Relaxed structures from a DFT study of gaseous GeCl(OEt); name: chloro(ethoxo)germanium

They can include metastable forms and fragments. An ion may have rearranged or come apart. Learned potentials proposed many of the starting structures.

The neutral form of GeCl(OEt) (2 C, 1 Cl, 1 Ge, 5 H and 1 O atoms, singlet), relaxed in ωB97X-D3(BJ):
10
pbc="F F F"
Ge -2.078 -1.126 -1.057
Cl -0.283 -2.146 -1.847
C 0.658 0.126 0.988
C 0.014 0.706 -0.257
O -1.354 0.31 -0.348
H 0.68 -0.965 0.933
H 1.687 0.485 1.082
H 0.103 0.424 1.88
H 0.554 0.386 -1.152
H 0.019 1.799 -0.223

The cation of GeCl(OEt) (2 C, 1 Cl, 1 Ge, 5 H and 1 O atoms, charge +1, doublet), relaxed in ωB97X-D3(BJ):
10
pbc="F F F"
Ge -1.711 -0.89 0.781
Cl -3.752 -1.251 0.656
C 1.201 0.054 0.37
C 0.267 0.505 -0.732
O -1.106 0.064 -0.504
H 1.237 -1.04 0.429
H 2.214 0.403 0.164
H 0.899 0.474 1.335
H 0.543 0.088 -1.701
H 0.207 1.592 -0.799

The anion of GeCl(OEt) (2 C, 1 Cl, 1 Ge, 5 H and 1 O atoms, charge -1, doublet), relaxed in ωB97X-D3(BJ):
10
pbc="F F F"
Ge -0.94 2.543 0.652
Cl 0.068 3.118 -1.413
C 0.427 -1.377 0.305
C -0.216 -0.077 -0.162
O -0.116 0.889 0.845
H 0.365 -2.148 -0.473
H -0.072 -1.746 1.206
H 1.481 -1.209 0.546
H -1.272 -0.263 -0.425
H 0.277 0.271 -1.081
